Relaxed structures: amorphous SiO2/HfO2 with an oxide layer of 50% Al and 50% Th

Each slab has the added oxide between SiO2 below and HfO2 above. Learned potentials melted, quenched and relaxed it. DFT then relaxed only its middle, for up to 12 steps.

A slab (Al4Hf24O110Si24Th4), relaxed in r2SCAN:
166
Lattice="10.5 0 0 0 10.5 0 0 0 29" pbc="T T F"
O 2.688 8.373 5.196
O 5.634 8.903 5.236
O 8.114 7.74 5.293
O 8.917 5.226 5.528
O 0.233 7.231 5.518
O 9.83 2.774 5.741
O 7.098 3.295 5.945
O 2.514 5.866 5.866
Si 4.132 8.754 5.898
O 1.936 1.716 6.016
Si 9.237 6.753 5.956
Si 1.753 7.309 6.043
Si 7.04 8.724 6.04
O 4.581 2.198 6.206
Si 8.638 3.799 6.242
O 4.945 4.82 6.187
O 7.721 10.191 6.259
O 3.812 10.216 6.506
O 10.269 0.332 6.612
Si 0.407 1.832 6.568
Si 5.612 3.394 6.61
Si 3.354 1.25 6.717
Si 3.883 5.871 6.761
O 4.424 7.41 6.786
Si 8.854 0.055 7.372
O 9.16 6.843 7.579
O 6.888 8.104 7.562
O 1.863 7.658 7.663
O 8.757 3.938 7.869
O 0.353 2.418 8.106
O 8.46 1.379 8.222
O 5.71 3.415 8.214
O 3.043 1.366 8.286
O 3.432 5.638 8.316
Si 8.254 7.881 8.434
O 9.001 9.326 8.416
Si 9.342 2.672 8.7
Si 2.546 6.866 8.941
Si 5.588 3.285 9.782
Si 3.22 1.694 9.855
O 1.291 6.597 9.927
O 8.211 7.166 9.869
O 3.483 7.839 9.864
O 4.005 3.096 10.118
O 6.323 1.919 10.291
O 9.126 2.763 10.294
O 6.295 4.577 10.377
O 4.134 0.522 10.529
O 1.823 1.791 10.676
O 6.553 9.853 10.931
Si 5.635 0.68 11.091
O 5.301 6.781 11.353
Si 8.74 6.951 11.398
Si 3.907 7.57 11.422
Si 1.158 7.036 11.507
Si 6.187 5.491 11.7
Si 8.899 2.102 11.762
O 10.2 6.327 11.767
O 8.767 8.474 11.926
O 8.578 0.519 11.964
O 7.668 6.001 12.117
O 2.669 6.64 12.085
Si 7.694 9.649 12.099
Si 1.46 2.197 12.198
O 1.011 8.508 12.209
O 4.171 8.875 12.321
O 10.357 2.22 12.432
O 7.742 2.847 12.65
O 5.688 1.123 12.687
O 2.081 3.53 12.849
O 5.525 4.634 12.845
O 1.966 1.077 13.311
O 6.949 9.305 13.479
Si 6.634 2.108 13.603
Hf 5.126 8.8 14.1
Th 1.165 9.63 14.11
Al 5.399 4.723 14.543
O 4.993 6.916 14.473
O 5.595 2.836 14.626
O 7.513 1.315 14.764
O 3.094 8.794 14.758
Th 2.278 2.991 14.987
O 9.969 3.211 15.085
O 3.73 4.696 15.194
O 9.544 6.392 15.238
O 9.539 9.757 15.256
Hf 9.369 1.414 15.688
O 6.632 5.071 15.678
Th 3.094 6.756 15.732
Al 9.805 4.772 15.865
O 0.918 1.162 16.003
O 5.454 9.524 16.054
O 0.992 8.277 16.208
O 3.544 1.607 16.292
O 1.105 4.905 16.325
Hf 9.293 7.954 16.273
Th 5.908 1.375 16.671
O 7.509 7.387 17.152
O 8.74 4.583 17.304
O 4.951 6.881 17.295
O 8.595 1.82 17.384
Al 6.166 8.559 17.42
Hf 6.717 5.373 17.539
Hf 1.897 1.44 17.82
O 5.945 3.405 17.792
O 7.282 10.009 17.761
O 2.725 10.056 17.798
O 2.895 3.349 17.905
O 2.373 6.729 17.982
O 10.027 7.528 18.211
Hf 1.275 8.627 18.185
O 0.424 2.884 18.445
Hf 1.417 4.77 18.368
O 0.111 10.288 18.481
O 5.084 1.324 18.878
Hf 9.06 3.423 19.017
O 5.208 8.651 19.01
Hf 8.692 10.327 19.14
Hf 4.42 3.382 19.227
Hf 4.064 6.822 19.217
O 5.285 5.243 19.252
Hf 4.008 10.232 19.378
O 10.362 5.221 19.462
O 7.92 5.24 19.621
Al 9.131 6.676 19.571
O 2.668 1.406 19.747
O 8.139 1.653 19.812
O 2.853 5.034 19.798
O 8.25 8.431 19.817
O 2.647 8.509 19.796
O 3.966 3.31 21.396
O 9.217 3.302 21.398
O 3.972 6.802 21.396
O 9.221 6.805 21.395
O 3.971 10.3 21.399
O 9.22 10.302 21.398
O 1.441 3.303 21.593
O 6.691 3.304 21.592
O 1.447 6.805 21.587
O 6.696 6.805 21.595
O 1.444 10.304 21.593
O 6.694 10.302 21.59
Hf 2.557 1.554 21.882
Hf 7.808 1.554 21.882
Hf 2.56 5.054 21.88
Hf 7.808 5.054 21.881
Hf 2.563 8.555 21.882
Hf 7.813 8.554 21.883
Hf 5.22 3.304 22.979
Hf 10.471 3.302 22.982
Hf 5.225 6.803 22.982
Hf 10.478 6.803 22.977
Hf 5.228 10.302 22.98
Hf 10.475 10.301 22.981
O 1.121 1.552 23.409
O 3.931 1.559 23.351
O 6.371 1.552 23.405
O 9.18 1.554 23.355
O 1.121 5.054 23.403
O 3.928 5.056 23.356
O 6.37 5.052 23.406
O 9.181 5.056 23.352
O 1.128 8.552 23.405
O 3.936 8.553 23.356
O 6.377 8.555 23.407
O 9.187 8.555 23.355

A slab (Al4Hf24O110Si24Th4), relaxed in r2SCAN:
166
Lattice="10.5 0 0 0 10.5 0 0 0 29" pbc="T T F"
O 8.064 9.692 5.075
O 6.904 7.275 5.316
O 8.141 2.042 5.516
O 1.685 6.778 5.586
O 9.667 7.594 5.59
O 1.143 9.414 5.58
O 4.306 6.373 5.712
Si 8.178 8.204 5.78
O 1.596 1.596 5.894
O 2.412 4.269 5.954
Si 8.206 0.493 6.07
Si 0.683 7.931 6.114
Si 2.838 5.842 6.239
O 10.346 3.455 6.269
Si 5.647 7.048 6.368
Si 0.858 0.258 6.462
Si 1.409 3.101 6.527
O 9.749 0.4 6.584
Si 8.802 3.103 6.593
O 8.108 4.556 6.768
O 5.395 8.51 7.098
O 6.993 0.261 7.164
O 7.948 8.412 7.401
O 6.148 6.028 7.516
O 0.767 7.976 7.744
O 2.857 6.079 7.833
Si 6.639 9.309 7.833
O 8.52 2.298 7.989
O 1.36 10.481 7.984
O 1.627 2.932 8.114
Si 7.375 5.182 8.085
Si 0.899 9.18 8.835
O 6.852 3.969 9.019
O 8.326 6.144 8.985
Si 3.092 5.55 9.335
Si 7.662 2.594 9.352
O 3.635 3.985 9.388
O 6.441 9.397 9.421
O 9.908 9.461 9.416
Si 2.052 3.518 9.542
O 6.51 1.488 9.791
O 1.583 5.082 9.841
O 3.963 6.522 10.25
O 1.757 8.898 10.198
Si 6.684 0.067 10.517
O 8.688 2.615 10.56
Si 8.069 6.433 10.553
O 1.605 2.525 10.678
O 6.503 6.315 10.867
Si 9.296 9.305 10.875
O 8.237 0.014 11.075
O 8.565 7.898 11.075
O 8.95 5.378 11.366
Si 5.014 6.41 11.493
Si 1.642 9.404 11.767
O 5.822 10.236 11.824
O 2.24 0.398 11.894
O 10.428 9.551 12.053
Si 1.622 1.881 12.155
Al 8.857 2.041 12.165
O 4.885 7.823 12.261
O 4.716 5.197 12.495
O 0.048 1.644 12.553
Si 8.938 4.867 12.885
O 2.194 8.504 12.929
Si 5.634 9.051 12.938
O 8.214 3.442 13.036
O 2.421 2.78 13.205
O 0.01 4.702 13.316
O 8.407 1.066 13.588
Al 9.978 0.227 13.767
O 8.036 5.795 13.828
O 6.922 8.566 13.765
O 4.604 9.762 14.012
O 10.449 7.167 14.068
O 5.067 2.015 14.197
Th 3.853 4.139 14.215
Si 0.71 5.765 14.321
O 2.318 6.019 14.394
Hf 8.552 7.567 14.502
O 1 0.169 14.587
O 9.183 9.495 14.8
Si 4.898 0.597 14.91
Th 7.461 2.641 15.214
Th 2.203 9.056 15.151
O 6.323 0.431 15.725
O 5.71 4.108 15.704
O 0.617 5.184 15.853
O 3.735 0.449 16.04
O 8.919 3.849 16.145
Hf 7.962 9.809 16.392
O 3.354 4.758 16.522
Al 2.143 6.149 16.54
O 8.433 7.673 16.472
O 0.931 7.764 16.525
O 8.777 1.111 16.628
O 3.537 7.42 16.596
Hf 10.219 4.269 17.532
Hf 5.029 4.335 17.561
O 6.321 2.583 17.819
O 1.145 10.218 17.838
O 0.951 2.595 17.86
O 6.09 6.069 17.929
O 6.452 9.444 17.908
Hf 10.054 7.54 18.002
O 1.144 5.897 18.102
O 9.183 9.514 18.05
Th 4.771 0.776 18.152
Hf 10.068 1.01 18.25
Hf 4.642 7.523 18.256
O 9.051 5.754 18.375
O 3.819 3.036 18.573
O 9.133 3.014 18.786
O 3.746 9.211 18.752
O 3.58 6.208 19.189
Hf 2.114 2.623 19.529
Hf 7.388 6.178 19.531
Hf 1.999 9.748 19.523
Hf 7.419 2.496 19.567
Hf 7.614 9.485 19.597
O 8.588 0.762 19.684
O 3.211 0.897 19.747
Al 1.897 6.072 19.748
O 8.676 7.786 19.731
O 1.053 7.799 19.858
O 6.122 0.819 20.009
O 6.496 4.341 19.975
O 6.101 7.797 19.992
O 0.746 0.951 20.052
O 1.208 4.4 20.09
O 2.082 2.604 21.676
O 7.338 2.601 21.684
O 2.087 6.1 21.676
O 7.338 6.094 21.681
O 2.082 9.597 21.675
O 7.332 9.603 21.683
O 4.808 2.6 21.869
O 10.058 2.604 21.88
O 4.81 6.1 21.878
O 10.059 6.104 21.873
O 4.806 9.603 21.878
O 10.052 9.6 21.867
Hf 0.668 0.85 22.156
Hf 5.923 0.852 22.167
Hf 5.925 4.349 22.164
Hf 0.673 4.354 22.161
Hf 0.672 7.854 22.158
Hf 5.921 7.851 22.164
Hf 3.335 2.6 23.26
Hf 8.586 2.601 23.271
Hf 3.334 6.099 23.264
Hf 8.588 6.1 23.266
Hf 3.332 9.6 23.262
Hf 8.586 9.6 23.265
O 2.035 0.85 23.628
O 7.289 0.854 23.643
O 2.037 4.356 23.639
O 7.289 4.35 23.642
O 7.291 7.85 23.634
O 2.039 7.852 23.633
O 9.73 0.846 23.684
O 4.477 0.855 23.688
O 4.479 4.346 23.683
O 9.732 4.356 23.689
O 4.48 7.85 23.688
O 9.733 7.853 23.686

A slab (Al4Hf24O110Si24Th4), relaxed in r2SCAN:
166
Lattice="10.5 0 0 0 10.5 0 0 0 29" pbc="T T F"
O 3.106 8.949 5.114
O 0.48 10.253 5.144
O 5.95 8.423 5.266
O 4.925 0.256 5.595
O 8.492 9.428 5.702
O 8.967 1.576 5.844
Si 4.584 9.181 5.792
Si 1.683 9.349 5.838
O 7.892 6.78 5.941
Si 9.61 0.079 6.022
Si 7.364 8.308 6.11
O 0.907 7.991 6.231
O 6.48 2.259 6.358
O 8.209 4.13 6.534
O 10.202 5.732 6.653
Si 5.309 1.259 6.799
Si 8.014 2.541 6.766
Si 8.597 5.654 6.885
O 2.145 10.183 7.149
O 3.987 2.076 7.168
Si 0.682 6.831 7.309
O 4.511 8.769 7.386
O 10.131 0.107 7.579
O 2.105 6.207 7.681
O 7.072 8.589 7.693
Si 1.116 0.447 8.143
O 5.833 0.377 8.062
O 1.533 2.036 8.128
O 8.243 2.182 8.338
Si 5.747 9.278 8.332
Si 3.064 2.583 8.366
O 3.358 4.165 8.433
O 8.265 6.064 8.434
O 0.012 7.313 8.714
Si 2.675 5.5 9.001
O 3.856 6.494 9.538
Si 9.204 6.767 9.544
O 3.631 1.798 9.684
O 1.183 10.481 9.681
Si 7.68 2.361 9.882
O 5.801 8.936 9.866
O 6.383 3.38 9.96
O 1.604 5.111 10.105
O 8.322 7.911 10.271
O 7.22 1.031 10.726
O 8.977 2.842 10.726
O 9.664 5.737 10.704
Si 6.871 8.249 10.879
Si 4.449 6.559 11.05
Si 3.93 1.389 11.214
Si 1.227 0.108 11.286
Si 0.573 5.248 11.342
O 6.009 6.959 11.304
Si 5.646 3.845 11.378
O 4.473 4.99 11.468
O 4.913 0.162 11.602
O 2.501 0.946 11.832
O 3.459 7.551 11.839
O 1.205 9.09 11.828
O 10.464 0.959 11.905
O 4.723 2.609 11.902
O 0.496 3.73 11.945
Si 6.483 0.329 12.012
Si 9.886 2.528 12.031
O 7.13 9.312 12.08
O 6.879 4.309 12.272
O 1.13 6.459 12.275
Si 2 7.825 12.503
O 6.756 0.902 13.504
O 9.141 2.436 13.467
O 9.865 5.158 13.913
O 2.185 8.204 14.035
Th 7.785 4.378 14.227
O 2.16 4.817 14.328
O 5.264 3.565 14.388
Al 4.06 4.82 14.499
O 4.528 6.469 14.46
Th 9.018 10.438 14.514
Si 0.639 5.286 14.861
O 8.966 8.414 14.857
O 2.826 1.995 15.394
Th 5.541 1.74 15.634
O 0.528 6.696 15.685
Th 3.213 7.478 15.827
O 0.533 10.452 15.899
Al 2.216 0.485 15.996
Al 2.254 3.52 16.006
O 7.954 5.927 15.952
O 3.637 9.92 16.038
O 7.451 0.207 16.053
O 0.586 4.15 16.086
Al 9.298 7.199 16.146
O 7.255 3.295 16.169
O 3.636 4.635 16.23
O 4.94 8.026 17.539
O 9.231 8.588 17.511
O 4.984 2.738 17.586
Hf 7.635 4.692 17.684
O 2.181 0.615 17.834
O 2.153 3.295 17.839
O 9.427 6.057 17.833
O 2.116 8.58 17.812
O 5.669 0.301 17.945
O 9.256 0.669 18.032
O 9.289 3.528 17.975
O 5.723 5.458 18.014
O 2.233 5.89 17.987
Hf 7.586 10.02 18.002
Hf 0.41 9.87 18.123
Hf 3.908 9.713 18.214
Hf 3.943 4.489 18.272
Hf 0.48 4.59 18.273
O 7.227 3.104 19.221
O 7.285 8.371 19.191
Hf 5.606 7.093 19.301
Hf 5.596 1.9 19.377
Hf 9.084 2.126 19.432
Hf 9.099 7.268 19.411
Hf 2.169 1.955 19.454
Hf 2.136 7.266 19.465
O 0.331 8.406 19.574
O 0.465 3.125 19.723
O 0.541 0.559 19.836
O 3.868 0.573 19.832
O 7.433 0.625 19.816
O 3.902 3.124 19.8
O 7.534 5.891 19.78
O 3.898 8.38 19.76
O 0.422 5.873 19.899
O 3.929 5.857 19.87
O 2.171 1.75 21.519
O 5.672 1.749 21.523
O 9.172 1.75 21.522
O 2.173 7.002 21.528
O 5.672 6.997 21.526
O 9.176 7.002 21.525
O 2.176 4.474 21.718
O 5.674 4.471 21.719
O 9.175 4.474 21.722
O 2.175 9.722 21.721
O 5.675 9.721 21.717
O 9.174 9.722 21.719
Hf 0.424 0.337 22.004
Hf 3.926 0.335 22.003
Hf 7.426 0.337 22.006
Hf 0.425 5.589 22.01
Hf 3.925 5.588 22.008
Hf 7.425 5.586 22.007
Hf 2.175 2.999 23.105
Hf 5.674 2.999 23.109
Hf 9.175 2.999 23.108
Hf 5.674 8.25 23.109
Hf 2.174 8.251 23.113
Hf 9.174 8.251 23.11
O 0.424 1.704 23.476
O 3.924 1.703 23.473
O 7.425 1.703 23.48
O 0.427 4.144 23.532
O 3.924 4.145 23.533
O 7.423 4.144 23.534
O 0.423 6.955 23.484
O 3.926 6.954 23.481
O 7.425 6.954 23.479
O 0.424 9.398 23.532
O 3.926 9.396 23.533
O 7.423 9.396 23.534

A slab (Al4Hf24O110Si24Th4), relaxed in r2SCAN:
166
Lattice="10.5 0 0 0 10.5 0 0 0 29" pbc="T T F"
O 5.563 3.87 5.206
O 8.309 4.967 5.22
O 2.836 3.386 5.44
O 0.028 6.51 5.479
O 0.514 9.245 5.595
O 0.252 3.848 5.703
O 1.137 1.319 5.898
Si 7.028 4.199 5.908
Si 9.777 5.136 5.942
O 6.629 0.207 6.1
O 9.182 0.542 6.119
O 7.637 2.713 6.116
Si 4.324 3.213 6.082
O 4.456 1.588 6.211
Si 1.472 2.885 6.176
Si 0.607 7.782 6.31
O 4.326 9.26 6.259
Si 0.201 0.11 6.431
Si 7.81 1.194 6.616
O 2.194 7.564 6.628
Si 5.103 0.162 6.652
O 6.644 5.121 7.203
Si 3.623 8.075 7.198
O 4.559 6.758 7.412
O 4.365 4.037 7.505
O 9.522 5.233 7.529
O 10.154 7.907 7.633
O 1.792 2.909 7.768
Si 5.218 5.362 7.971
O 0.399 10.289 8.052
O 7.838 1.337 8.217
O 5.194 0.178 8.26
O 3.38 8.829 8.624
Si 10.381 8.952 8.865
Si 9.131 5.056 9.077
Si 3.977 10.255 9.246
O 2.966 1.041 9.28
Si 2.203 2.481 9.253
O 8.817 3.488 9.252
Si 8.023 2.12 9.619
O 5.199 5.244 9.616
O 7.928 5.89 9.72
O 9.061 9.329 9.733
O 2.997 3.769 9.851
O 0.016 5.553 9.872
O 0.84 8.158 9.927
O 0.904 2.365 10.152
O 6.58 2.245 10.302
O 9.053 1.471 10.742
Si 4.053 4.63 10.673
Si 0.276 6.865 10.747
O 4.513 9.958 10.73
Si 10.354 2.264 11.345
Si 8.843 8.911 11.278
O 3.632 6.047 11.366
O 9.35 7.351 11.401
O 4.635 3.673 11.833
Th 7.048 6.051 11.807
O 7.304 8.777 11.752
O 9.966 3.645 12.055
O 1.176 6.571 12.071
O 2.93 8.486 12.159
Hf 6.257 2.485 12.268
O 7.425 3.978 12.309
Si 3.984 9.733 12.262
Si 2.77 6.914 12.436
O 9.689 9.687 12.383
O 0.632 1.33 12.493
O 3.433 0.619 12.823
O 6.88 0.666 12.824
O 1.938 4.192 12.964
Si 6.767 9.61 13.142
O 5.213 9.15 13.174
Si 10.326 0.268 13.409
Hf 0.136 4.754 13.515
O 8.886 5.952 13.718
O 6.246 6.004 13.754
Th 3.064 2.634 13.864
O 3.114 6.594 13.932
O 5.281 2.61 14.238
O 9.291 1.093 14.297
O 7.666 9.058 14.358
O 0.683 9.84 14.453
Al 7.502 5.437 14.798
O 0.756 6.299 14.941
O 0.021 3.568 15.077
O 7.58 3.748 15.263
Si 2.357 6.118 15.326
Th 9.42 7.905 15.293
O 2.27 1.666 15.723
Al 6.158 2.767 15.733
O 2.647 4.526 15.65
Hf 9.069 2.399 15.761
O 7.191 1.343 16.129
O 8.031 6.36 16.194
Hf 1.253 10.49 16.297
O 2.74 7.125 16.497
O 10.395 1.344 16.926
O 8.065 8.788 17.039
O 10.476 9.037 17.017
Al 7.141 10.293 16.952
O 5.441 3.554 17.084
Th 1.548 3.272 17.4
O 5.444 6.98 17.41
O 5.576 9.708 17.506
O 2.522 9.619 17.574
O 9.314 3.45 17.731
Hf 3.839 7.95 17.918
Hf 7.236 7.069 17.993
O 7.921 0.351 18.57
O 2.247 1.622 18.64
O 1.281 5.063 18.668
O 9.317 6.856 18.711
O 7.267 5.263 18.899
Hf 9.512 9.05 18.864
Hf 5.741 3.621 18.988
O 5.492 1.649 19.116
Hf 9.254 1.88 19.198
O 0.022 0.322 19.283
Hf 9.261 4.937 19.261
O 3.501 6.712 19.352
Hf 2.043 10.322 19.415
Hf 5.859 10.278 19.392
O 7.383 8.565 19.64
O 3.882 3.928 19.712
Al 2.671 5.271 19.746
O 4.007 9.334 19.702
O 0.706 8.596 19.844
O 7.715 3.08 19.864
O 0.118 3.241 19.872
O 2.243 4.734 21.467
O 5.742 4.733 21.467
O 9.244 4.738 21.473
O 2.234 9.984 21.453
O 5.739 9.981 21.452
O 9.237 9.985 21.454
O 2.238 2.207 21.658
O 5.741 2.206 21.655
O 9.24 2.21 21.661
O 2.242 7.454 21.65
O 5.74 7.452 21.651
O 9.241 7.457 21.659
Hf 3.99 3.322 21.947
Hf 0.492 8.572 21.935
Hf 3.991 8.57 21.933
Hf 7.49 8.57 21.937
Hf 0.491 3.325 21.954
Hf 7.49 3.324 21.952
Hf 2.237 0.732 23.041
Hf 5.739 0.732 23.04
Hf 9.237 0.732 23.043
Hf 2.244 5.987 23.048
Hf 5.741 5.986 23.049
Hf 9.243 5.989 23.055
O 0.498 4.691 23.43
O 3.994 4.691 23.422
O 7.491 4.691 23.427
O 0.486 9.937 23.41
O 3.989 9.939 23.405
O 7.487 9.938 23.409
O 0.488 1.879 23.476
O 3.988 1.88 23.47
O 7.487 1.879 23.474
O 0.495 7.135 23.469
O 3.992 7.136 23.469
O 7.489 7.134 23.47

A slab (Al4Hf24O110Si24Th4), relaxed in r2SCAN:
166
Lattice="10.5 0 0 0 10.5 0 0 0 29" pbc="T T F"
O 8.124 0.929 5.158
O 7.974 6.078 5.302
O 0.269 1.223 5.43
O 9.106 3.44 5.359
O 7.489 8.835 5.375
O 5.513 0.102 5.472
Si 9.298 1.867 5.796
Si 7.098 10.354 5.82
O 2.879 0.58 5.971
O 4.642 2.486 6.063
Si 8.251 4.642 6.081
O 5.643 7.14 6.096
Si 7.268 7.373 6.056
O 1.047 9.253 6.235
O 6.774 4.021 6.281
O 4.247 4.987 6.318
Si 1.318 0.357 6.351
Si 4.408 0.924 6.355
O 2.831 7.26 6.415
Si 5.257 3.793 6.75
Si 4.265 6.544 6.738
Si 1.547 7.996 7.141
O 7.22 0.104 7.432
O 9.171 1.807 7.417
O 0.276 7.023 7.424
O 9.016 5.047 7.47
O 8.074 7.434 7.489
O 4.71 0.629 7.945
O 1.049 0.831 7.888
Si 9.333 6.546 8.044
O 5.75 8.758 8.248
O 5.366 3.629 8.362
O 4.401 6.579 8.36
O 2.059 8.61 8.549
Si 6.03 10.327 8.486
Si 10.263 1.562 8.569
O 2.837 3.448 8.922
O 0.293 2.978 9.159
Si 5.202 7.627 9.269
Si 4.36 3.472 9.606
O 9.157 6.512 9.639
O 9.36 0.821 9.758
Si 1.551 3.664 9.904
O 6.373 0.119 10.02
O 6.518 7.128 9.996
Si 2.478 8.574 10.102
O 1.383 5.266 10.156
O 4.04 8.083 10.302
O 4.726 2.11 10.401
Si 7.886 6.558 10.655
O 4.745 4.575 10.773
O 2.535 10.034 10.796
O 1.404 7.685 10.918
Si 5.651 1.048 11.14
O 7.363 5.082 11.126
Si 8.755 1.073 11.268
O 1.803 3.067 11.375
Si 1.403 6.179 11.523
O 9.415 2.426 11.756
O 7.032 1.63 11.876
Si 5.902 4.973 11.854
O 8.304 7.407 11.907
O 8.802 10.256 12.13
O 4.737 0.254 12.178
Si 3.222 10.126 12.278
O 0.186 5.664 12.486
O 2.667 6.049 12.539
O 5.471 6.378 12.601
Al 8.845 8.699 12.882
O 2.233 0.677 13.04
Th 0.371 3.426 13
O 3.412 8.717 13.005
O 6.242 4.056 13.171
Al 3.911 7.072 13.172
Al 6.942 2.483 13.603
O 10.338 8.368 13.691
O 7.555 8.423 14.17
O 8.589 2.655 14.319
Si 1.949 0.937 14.609
O 0.341 1.323 14.611
O 5.771 1.779 14.658
Th 6.734 6.345 14.788
O 4.382 6.817 14.912
O 0.806 4.401 14.956
O 8.705 5.685 14.973
Th 0.157 6.726 14.968
O 2.668 2.331 15.111
Si 9.448 1.777 15.405
O 2.791 10.377 15.451
O 8.603 0.493 15.722
Hf 4.451 1.025 15.918
Hf 7.646 9.323 15.95
O 5.716 9.951 16.138
O 2.067 6.176 16.296
Al 3.681 6.722 16.502
O 9.369 8.266 16.48
O 9.953 2.684 16.656
Th 1.983 3.893 16.768
O 6.575 7.609 16.753
O 4.28 2.656 17.203
O 4.254 5.29 17.562
O 0.306 0.178 17.791
O 0.133 4.918 17.843
O 7.324 4.995 17.83
O 4.117 0.14 17.856
O 7.275 2.398 17.859
O 3.841 7.809 17.878
Hf 8.95 3.717 18.109
Hf 5.472 9.108 18.066
O 7.554 9.84 18.063
Hf 5.683 3.664 18.209
Hf 9.837 9.019 18.252
O 0.907 7.864 18.603
O 2.061 2.438 18.839
O 8.99 7.46 19.346
Hf 7.469 0.953 19.362
Hf 0.536 1.192 19.402
Hf 3.735 1.281 19.382
Hf 0.321 6.214 19.392
Hf 4.04 6.377 19.366
Hf 7.38 6.375 19.392
O 9.264 2.304 19.455
O 5.772 7.577 19.506
O 5.471 2.374 19.666
O 5.574 5.044 19.836
O 2.225 5.461 19.773
O 5.704 10.309 19.835
O 9.033 4.982 19.872
O 9.23 10.305 19.905
O 2.178 0.035 19.957
O 0.402 1.008 21.519
O 3.902 1.015 21.515
O 7.402 1.015 21.518
O 0.406 6.258 21.523
O 3.903 6.266 21.52
O 7.402 6.267 21.523
O 0.405 3.732 21.713
O 3.903 3.74 21.716
O 7.406 3.741 21.711
O 0.403 8.982 21.704
O 3.904 8.989 21.718
O 7.402 8.989 21.716
Hf 2.153 4.853 22.005
Hf 5.655 4.858 22.001
Hf 9.157 4.856 22.004
Hf 2.152 10.102 21.997
Hf 5.653 10.106 22.003
Hf 9.154 10.104 21.998
Hf 0.403 2.264 23.104
Hf 3.902 2.267 23.101
Hf 7.404 2.271 23.1
Hf 0.403 7.519 23.102
Hf 3.902 7.517 23.107
Hf 7.403 7.521 23.107
O 2.152 0.972 23.469
O 5.65 0.977 23.472
O 9.152 0.975 23.471
O 2.151 3.414 23.534
O 5.656 3.418 23.526
O 9.153 3.417 23.53
O 2.156 6.225 23.477
O 5.651 6.227 23.475
O 9.153 6.227 23.476
O 2.148 8.667 23.528
O 5.653 8.669 23.535
O 9.157 8.669 23.527
